Relaxed surfaces of Cd2V2O7 (Fd-3m)

Miller indices refer to the conventional cell with roughly a = 10.0 Å. A slab's termination, or an adsorbate's site, needn't be the most stable one. Unless it was free, the lattice is the bulk crystal's, which may come from another functional.

A (111) slab (16 Cd, 56 O and 16 V atoms), relaxed in r2SCAN+U with the first 32 atoms held:
88
Lattice="7.0184 0 0 0 12.1562 0 0 0 26.021" pbc="T T F"
V 0 0 11.219
V 3.509 0 11.219
V 1.755 3.039 11.219
Cd 5.264 3.039 11.219
V 0 6.078 11.219
V 3.509 6.078 11.219
Cd 1.755 9.117 11.219
V 5.264 9.117 11.219
O 0.437 1.773 11.578
O 3.072 1.773 11.578
O 5.264 5.57 11.578
O 3.947 7.852 11.578
O 6.581 7.852 11.578
O 1.755 11.648 11.578
O 1.755 3.544 13.01
O 0.437 5.826 13.01
O 3.072 5.826 13.01
O 5.264 9.622 13.01
O 3.947 11.904 13.01
O 6.581 11.904 13.01
O 5.264 3.039 13.368
O 1.755 9.117 13.368
Cd 0 2.026 14.084
Cd 3.509 2.026 14.084
V 1.755 5.065 14.084
Cd 5.264 5.065 14.084
Cd 0 8.104 14.084
Cd 3.509 8.104 14.084
Cd 1.755 11.143 14.084
V 5.264 11.143 14.084
O 1.755 1.013 14.8
O 5.264 7.091 14.8
O 5.256 7.084 7.005
O 2.079 1.891 7.194
O 1.762 11.395 7.356
O 1.715 5.005 7.594
O 5.268 11.12 7.623
V 1.817 0.664 8.268
Cd 3.308 3.828 8.306
Cd 0.008 10.186 8.326
Cd 3.524 10.153 8.314
Cd 5.281 0.901 8.418
Cd 0.086 3.976 8.406
Cd 1.757 6.932 8.393
V 5.255 7.073 8.608
O 5.239 3.02 8.893
O 1.759 8.987 8.957
O 3.194 0.349 9.333
O 0.346 0.387 9.313
O 3.855 6.263 9.251
O 6.66 6.257 9.263
O 5.26 8.693 9.251
O 1.693 2.682 9.539
O 1.749 6.61 10.829
O 3.934 10.375 10.785
O 6.591 10.373 10.787
O 5.265 0.515 10.859
O 0.373 4.359 10.893
O 3.123 4.359 10.858
O 5.201 0.433 15.027
O 3.257 4.374 15.11
O 3.722 10.283 15.135
O 6.419 10.266 15.055
O 0.652 4.414 15.165
O 1.866 6.756 15.167
O 4.161 2.304 16.588
O 0.138 8.182 16.725
V 3.578 4.139 16.819
V 1.534 7.168 16.844
V 3.429 10.289 16.849
O 1.609 10.447 16.756
O 6.9 2.213 16.897
O 5.537 4.462 16.875
Cd 1.948 1.217 16.974
Cd 5.015 7.281 17.018
V 5.43 1.211 17.332
O 2.782 8.246 17.317
O 6.413 11.815 17.347
O 3.675 11.896 17.335
O 2.084 3.498 17.429
O 3.504 5.724 17.401
O 4.954 9.541 17.366
V 6.903 10.147 17.364
V 0.102 4.068 17.545
O 0.851 5.822 17.659
O 5.207 1.511 18.858
O 0.157 9.813 18.88
O 6.843 3.82 19.064

A (211) slab (24 Cd, 84 O and 24 V atoms), relaxed in r2SCAN+U with the first 48 atoms held:
132
Lattice="7.0184 0 0 0 17.1915 0 0 0 26.7162" pbc="T T F"
V 0 0 11.332
V 3.509 0 11.332
Cd 0 8.596 11.332
Cd 3.509 8.596 11.332
O 0.437 11.102 11.585
O 3.072 11.102 11.585
O 0.437 15.4 11.585
O 3.072 15.4 11.585
O 5.264 3.939 11.84
O 5.264 16.832 11.84
O 1.755 3.582 12.345
Cd 1.755 5.73 12.345
V 5.264 5.73 12.345
O 1.755 7.879 12.345
V 1.755 14.326 12.345
Cd 5.264 14.326 12.345
O 5.264 7.522 12.85
O 5.264 11.82 12.85
O 0.437 0.359 13.106
O 3.072 0.359 13.106
O 0.437 13.253 13.106
O 3.072 13.253 13.106
Cd 0 2.865 13.358
Cd 3.509 2.865 13.358
V 0 11.461 13.358
V 3.509 11.461 13.358
O 3.947 5.371 13.611
O 6.581 5.371 13.611
O 3.947 9.669 13.611
O 6.581 9.669 13.611
O 1.755 11.102 13.866
O 1.755 15.4 13.866
V 1.755 0 14.371
Cd 5.264 0 14.371
O 5.264 2.149 14.371
Cd 1.755 8.596 14.371
V 5.264 8.596 14.371
O 5.264 15.043 14.371
O 1.755 1.792 14.876
O 1.755 6.09 14.876
O 3.947 7.522 15.132
O 6.581 7.522 15.132
O 3.947 11.82 15.132
O 6.581 11.82 15.132
V 0 5.73 15.384
V 3.509 5.73 15.384
Cd 0 14.326 15.384
Cd 3.509 14.326 15.384
O 3.202 12.172 6.235
O 5.168 16.775 7.061
O 1.97 9.709 7.164
O 4.752 10.231 7.242
V 3.276 11.04 7.341
O 0.359 5.102 7.409
Cd 3.421 2.923 7.516
O 3.331 5.085 7.524
O 1.783 1.918 8.297
Cd 5.305 8.467 8.3
O 1.702 14.964 8.272
Cd 1.722 17.039 8.335
O 0.349 7.618 8.385
V 1.775 8.578 8.437
V 5.217 0.177 8.543
O 5.131 1.92 8.525
O 3.17 7.616 8.609
V 0.113 5.59 8.885
O 5.288 6.2 8.85
O 3.12 11.75 8.994
V 3.623 5.631 9.074
O 0.4 11.764 9.1
Cd 0.016 14.292 9.285
Cd 3.399 14.255 9.28
O 3.856 16.695 9.447
O 6.617 16.753 9.426
O 6.553 3.96 9.597
O 1.724 5.635 9.609
O 3.881 3.934 9.672
O 1.709 9.5 9.871
O 5.236 13.646 10.223
Cd 1.759 2.748 10.296
O 5.277 9.309 10.332
V 1.561 11.569 10.26
V 5.341 2.99 10.366
Cd 5.113 11.461 10.363
O 1.707 0.332 10.809
O 1.736 13.258 10.771
O 3.939 1.705 10.981
O 6.531 1.769 10.961
O 3.896 6.083 11.129
O 6.553 6.101 11.214
O 3.044 16.821 15.503
O 0.387 16.839 15.587
O 0.43 4.025 15.735
O 3.021 3.962 15.755
O 5.216 5.398 15.907
O 5.245 9.664 15.945
V 1.832 2.741 16.35
Cd 5.268 2.982 16.42
Cd 1.604 11.461 16.353
O 1.768 13.613 16.385
O 1.727 9.276 16.493
V 5.07 11.353 16.456
O 5.219 13.422 16.846
O 0.372 1.796 17.044
O 5.233 0.096 17.107
O 3.044 1.77 17.12
O 0.346 6.227 17.269
O 3.108 6.169 17.291
Cd 3.525 8.63 17.431
Cd 6.908 8.667 17.437
V 0.114 0.099 17.643
O 3.909 11.158 17.616
O 6.629 11.172 17.722
V 3.622 0.141 17.831
O 1.778 16.722 17.866
O 6.679 15.306 18.107
O 1.622 3.811 18.192
V 1.708 5.554 18.173
V 5.284 14.344 18.279
O 3.859 15.304 18.331
O 5.292 3.813 18.419
Cd 5.231 5.883 18.381
O 5.212 7.958 18.444
Cd 1.796 14.455 18.416
O 6.84 0.645 19.192
Cd 6.93 2.808 19.2
O 3.869 0.628 19.307
V 6.786 11.882 19.375
O 1.243 12.691 19.474
O 5.479 13.213 19.552
O 1.659 6.147 19.656
O 6.711 10.75 20.481

A (111) slab (8 Cd, 28 O and 8 V atoms), relaxed in r2SCAN+U with the first 18 atoms held:
44
Lattice="7.0184 0 0 -3.5092 6.0781 0 0 0 24.5884" pbc="T T F"
O 1.755 0.508 10.86
O -0.437 4.305 10.86
O 3.947 4.305 10.86
V 0 0 11.219
V 3.509 0 11.219
V -1.755 3.039 11.219
Cd 1.755 3.039 11.219
O -0.437 1.773 11.578
O 3.947 1.773 11.578
O 1.755 5.57 11.578
O -1.755 3.544 13.01
O -3.072 5.826 13.01
O -0.437 5.826 13.01
O 1.755 3.039 13.368
Cd 0 2.026 14.084
Cd 3.509 2.026 14.084
V -1.755 5.065 14.084
Cd 1.755 5.065 14.084
O -0.382 1.805 7.461
O 3.891 1.805 7.461
O 1.755 5.506 7.461
O -1.755 5.065 7.767
V 5.264 1.013 8.124
Cd 1.755 1.018 8.301
Cd 0.004 4.05 8.301
Cd 3.505 4.05 8.301
O 1.755 3.039 9.059
O 3.935 0.246 9.572
O 6.592 0.246 9.572
O 5.264 2.547 9.572
O 5.264 1.013 14.946
O 1.755 0.611 15.348
O -0.348 4.253 15.348
O 3.857 4.253 15.348
V 1.755 0.944 17.015
V -0.059 4.086 17.015
V 3.569 4.086 17.015
Cd 5.264 1.013 17.123
O 0.453 2.288 17.198
O 3.056 2.288 17.198
O 1.755 4.542 17.198
O -1.755 3.545 17.572
O -3.071 5.825 17.572
O -0.438 5.825 17.572

A (210) slab (20 Cd, 70 O and 20 V atoms), relaxed in r2SCAN+U with the first 45 atoms held:
110
Lattice="9.9255 0 0 -4.9628 11.0971 0 0 0 27.3216" pbc="T T F"
O 6.203 1.108 11.441
O 3.722 0.278 11.717
Cd 0 4.439 11.719
V 4.963 4.439 11.719
O -3.722 8.599 11.72
V -2.481 9.987 11.719
Cd 2.481 9.987 11.719
O 3.722 7.769 11.997
O 1.241 2.774 12.274
O 4.341 2.774 12.274
O 8.066 2.774 12.274
O -1.241 8.876 12.55
Cd 0 1.11 12.829
V 4.963 1.11 12.829
O 3.722 5.27 12.83
Cd -2.481 6.658 12.829
V 2.481 6.658 12.829
O 1.241 8.046 12.827
O 6.203 4.44 13.107
O -3.103 10.542 13.383
O 0.622 10.542 13.383
O 3.722 10.542 13.383
O 1.241 5.547 13.66
O 6.203 1.941 13.94
Cd 2.481 3.329 13.938
V 7.444 3.329 13.938
O -1.241 4.717 13.937
V 0 8.878 13.938
Cd 4.963 8.878 13.938
O 3.722 1.111 14.216
O -0.622 7.213 14.493
O 3.103 7.213 14.493
O 6.203 7.213 14.493
O 8.685 2.218 14.77
V 2.481 0 15.048
Cd 7.444 0 15.048
O 1.241 1.388 15.046
V 0 5.549 15.048
Cd 4.963 5.549 15.048
O -1.241 9.709 15.049
O 1.241 8.879 15.326
O 0.622 3.884 15.603
O 3.722 3.884 15.603
O 6.822 3.884 15.603
O -3.722 9.986 15.879
O -1.91 8.924 7.258
Cd 4.529 6.301 7.694
O 6.043 4.903 7.825
O 2.463 5.626 7.972
O -4.024 10.592 8.248
Cd 4.983 3.189 8.389
V -2.853 9.198 8.505
O 6.717 1.793 8.936
O 6.205 7.761 8.931
O 3.757 1.62 8.962
Cd 7.321 5.57 9.434
O 3.759 7.223 9.501
Cd 5.072 0.091 9.586
O 1.22 3.936 9.634
V 2.284 5.202 9.604
V 5.005 10.981 9.723
O -1.476 3.63 9.764
O -1.88 9.548 9.94
O 8.86 1.075 10.135
O 1.186 9.481 10.119
O 3.754 4.47 10.211
O 4.302 9.568 10.205
V 7.472 2.399 10.306
Cd 2.556 2.202 10.607
O 6.097 3.681 10.658
V 4.844 7.663 10.674
Cd 0.043 7.847 10.678
O 1.258 0.16 10.916
O 1.752 6.196 11.029
O -1.266 6.194 11.067
O 5.617 6.162 11.128
Cd 4.966 2.141 16.07
Cd -2.484 7.881 16.101
V 0.16 2.116 16.207
O 1.213 6.31 16.201
O 3.703 9.193 16.193
V 2.32 7.769 16.387
O -1.346 5.576 16.474
O 6.155 0.405 16.687
O 9.282 0.653 16.735
O 3.17 0.683 16.763
O 3.743 6.686 17.017
V 7.506 4.458 17.101
Cd 2.292 4.436 17.171
Cd 0.051 9.799 17.297
V 4.709 9.901 17.411
O 1.21 2.395 17.504
O 8.453 3.187 17.663
O -1.272 8.22 17.768
O 1.806 8.315 17.819
O 5.511 8.311 17.917
O 6.405 5.57 18.015
Cd 7.485 1.177 18.205
O 5.769 2.706 18.291
V 2.691 0.732 18.449
V 4.894 6.477 18.416
O 3.635 10.28 18.603
O -3.712 10.916 18.615
O 3.904 4.819 18.669
Cd -2.647 8.918 19.15
O -1.157 10.789 19.143
O 3.098 2.23 19.343
V 4.536 3.295 19.369
O 4.794 6.933 19.933
O 5.133 3.492 20.824

A (331) slab (20 Cd, 70 O and 20 V atoms), relaxed in r2SCAN+U with the first 43 atoms held:
110
Lattice="7.0184 0 0 3.5092 15.2962 0 0 0 26.513" pbc="T T F"
V 3.509 5.635 11.122
V 7.018 5.635 11.122
Cd 5.264 13.284 11.122
V 8.773 13.284 11.122
O 5.264 5.03 11.265
O 1.755 2.615 11.834
O 3.072 12.176 11.833
O 7.456 12.176 11.833
O 5.264 2.013 11.976
O 3.947 7.145 12.12
O 6.581 7.145 12.12
Cd 3.509 0.805 12.261
Cd 7.018 0.805 12.261
V 5.264 8.453 12.261
Cd 8.773 8.453 12.261
O 3.947 9.761 12.402
O 6.581 9.761 12.402
O 5.264 14.894 12.545
O 3.072 4.73 12.689
O 7.456 4.73 12.689
O 8.773 14.292 12.687
O 5.264 11.876 13.257
V 1.755 3.623 13.399
Cd 5.264 3.623 13.399
V 3.509 11.271 13.399
V 7.018 11.271 13.399
O 8.773 10.665 13.542
O 3.072 2.516 14.11
O 7.456 2.516 14.11
O 5.264 8.25 14.111
O 1.755 7.648 14.253
O 3.072 12.781 14.397
O 7.456 12.781 14.397
Cd 3.509 6.441 14.538
Cd 7.018 6.441 14.538
Cd 5.264 14.089 14.538
V 8.773 14.089 14.538
O 3.947 0.1 14.679
O 6.581 0.1 14.679
O 5.264 5.233 14.822
O 1.755 4.631 14.964
O 3.947 10.365 14.966
O 6.581 10.365 14.966
O 5.264 6.662 7.309
O 1.755 5.991 7.485
Cd 3.581 5.015 7.675
Cd 6.947 5.015 7.675
O 5.264 3.771 7.949
O 1.755 2.996 8.128
O 3.881 8.765 8.298
O 6.646 8.765 8.298
O 8.773 15.261 8.31
O 5.264 14.942 8.461
V 5.264 7.778 8.566
Cd 8.773 7.713 8.738
V 3.521 0.02 8.953
V 7.007 0.02 8.953
O 3.323 1.523 9.55
O 7.204 1.523 9.55
O 8.773 12.575 9.639
O 3.927 6.481 9.668
O 6.6 6.481 9.668
V 1.755 3.06 9.765
O 5.264 11.688 9.797
Cd 5.264 3.056 9.95
Cd 3.593 10.387 9.894
Cd 6.934 10.387 9.894
O 3.106 4.064 10.075
O 7.421 4.064 10.075
O 8.773 9.333 10.292
O 7.251 14.492 10.414
O 10.295 14.492 10.414
O 5.264 8.657 10.565
O 1.755 6.152 11.019
O 5.264 2.325 15.5
V 5.264 9.297 15.492
V 3.551 1.568 15.698
V 6.977 1.568 15.698
Cd 8.773 9.243 15.682
O 1.755 1.018 15.947
O 3.896 8.077 16.312
O 6.631 8.077 16.312
O 8.773 13.771 16.439
O 5.264 13.196 16.535
V 1.755 4.331 16.675
O 3.091 3.227 16.762
O 7.436 3.227 16.762
Cd 5.264 4.339 16.816
Cd 3.513 12.035 16.859
Cd 7.015 12.035 16.859
O 8.773 10.865 17.125
O 4.022 0.841 17.201
O 6.505 0.841 17.201
O 5.264 10.182 17.296
O 2.953 5.591 17.457
O 7.575 5.591 17.457
O 5.264 6.353 17.803
V 3.582 7.213 17.787
V 6.945 7.213 17.787
O 8.773 7.863 17.908
V 8.773 14.745 17.898
Cd 5.264 14.917 17.889
O 7.379 14.19 18.697
O 10.167 14.19 18.697
V 5.264 9.806 19.016
O 4.02 8.175 19.119
O 6.507 8.175 19.119
Cd 8.773 9.817 19.083
O 3.886 10.616 19.557
O 6.642 10.616 19.557
